Relaxed structures: Im-3m Na(100) on Im-3m W(100)

5 cells of Na(100) on 9 of W(100), with [012] along [001]; the film is strained by +1.3% and +1.3% in the plane and −1.3% along its normal. The learned potential PET-MAD placed the film on the substrate, for up to three pairs of terminations. DFT then relaxed up to 6 Å on each side of the interface, with the rest of the substrate held and the rest of the film rigid, and the same atoms of each slab alone.

The interface (Na30W72), relaxed in r2SCAN+rVV10:
102
Lattice="9.4765 0 0 0 9.4765 0 0 0 36" pbc="T T F"
W 1.586 1.579 6.536
W 4.745 1.579 6.536
W 7.904 1.579 6.536
W 1.586 4.738 6.536
W 4.745 4.738 6.536
W 7.904 4.738 6.536
W 1.586 7.897 6.536
W 4.745 7.897 6.536
W 7.904 7.897 6.536
W 0.002 0.001 7.931
W 3.161 0.001 7.931
W 6.32 0.001 7.931
W 0.002 3.159 7.931
W 3.161 3.159 7.931
W 6.32 3.159 7.931
W 0.002 6.318 7.931
W 3.161 6.318 7.931
W 6.32 6.318 7.931
W 1.58 1.579 9.581
W 4.739 1.579 9.581
W 7.898 1.579 9.581
W 1.58 4.738 9.581
W 4.739 4.738 9.581
W 7.898 4.738 9.581
W 1.58 7.897 9.581
W 4.739 7.897 9.581
W 7.898 7.897 9.581
W 0 0 11.125
W 3.159 0 11.125
W 6.318 0 11.125
W 0 3.159 11.125
W 3.159 3.159 11.125
W 6.318 3.159 11.125
W 0 6.318 11.125
W 3.159 6.318 11.125
W 6.318 6.318 11.125
W 1.581 1.581 12.724
W 4.739 1.581 12.718
W 7.896 1.581 12.716
W 1.58 4.739 12.716
W 4.738 4.738 12.73
W 7.896 4.737 12.715
W 1.581 7.896 12.715
W 4.738 7.897 12.717
W 7.896 7.896 12.724
W 0 0 14.244
W 3.158 0.005 14.285
W 0.005 3.157 14.285
W 3.161 3.161 14.254
W 6.312 3.163 14.289
W 3.164 6.313 14.288
W 6.316 6.316 14.254
W 9.472 6.321 14.285
W 6.319 9.474 14.284
W 7.938 1.542 15.861
W 1.577 1.577 15.928
W 4.704 1.617 15.87
W 1.613 4.708 15.86
W 7.863 4.769 15.859
W 1.54 7.936 15.858
W 4.772 7.861 15.865
W 7.9 7.902 15.927
W 4.738 4.739 15.95
W 0.005 0 17.299
W 3.116 3.141 17.3
W 6.353 6.338 17.297
W 6.116 0.183 17.397
W 6.542 2.949 17.394
W 9.292 3.376 17.416
W 0.182 6.107 17.412
W 2.938 6.534 17.397
W 3.361 9.284 17.404
Na 4.736 4.742 19.47
Na 7.863 7.885 19.64
Na 1.608 1.6 19.66
Na 7.962 1.53 19.94
Na 4.741 1.588 19.915
Na 1.591 4.795 20.021
Na 4.753 7.882 19.99
Na 1.525 7.951 19.952
Na 7.851 4.706 20.059
Na 3.575 3.387 22.552
Na 5.641 5.84 22.802
Na 0.311 2.831 23.07
Na 8.947 6.946 23.095
Na 6.546 0.853 23.194
Na 2.873 8.9 23.19
Na 0.01 0.161 25.367
Na 3.8 2.056 25.367
Na 7.591 3.951 25.367
Na 1.905 5.846 25.367
Na 5.696 7.742 25.367
Na 6.631 1.093 27.421
Na 0.945 2.989 27.421
Na 4.736 4.884 27.421
Na 8.527 6.779 27.421
Na 2.841 8.675 27.421
Na 9.475 0.15 29.484
Na 3.789 2.045 29.484
Na 7.579 3.94 29.484
Na 1.893 5.836 29.484
Na 5.684 7.731 29.484

The strained slab of Im-3m Na(100) alone (Na30), relaxed in r2SCAN+rVV10:
30
Lattice="9.4765 0 0 0 9.4765 0 0 0 24" pbc="T T F"
Na 6.624 1.11 6.851
Na 0.938 3.006 6.851
Na 4.729 4.901 6.851
Na 8.52 6.796 6.851
Na 2.834 8.691 6.851
Na 9.466 0.166 8.965
Na 3.78 2.062 8.965
Na 7.57 3.957 8.965
Na 1.885 5.852 8.965
Na 5.675 7.747 8.965
Na 6.624 1.112 10.986
Na 0.938 3.007 10.986
Na 4.728 4.902 10.986
Na 8.519 6.798 10.986
Na 2.833 8.693 10.986
Na 9.468 0.164 13.031
Na 3.782 2.059 13.031
Na 7.572 3.954 13.031
Na 1.886 5.85 13.031
Na 5.677 7.745 13.031
Na 6.613 1.097 15.086
Na 0.927 2.992 15.086
Na 4.717 4.887 15.086
Na 8.508 6.782 15.086
Na 2.822 8.678 15.086
Na 9.456 0.153 17.148
Na 3.77 2.048 17.148
Na 7.561 3.944 17.148
Na 1.875 5.839 17.148
Na 5.665 7.734 17.148
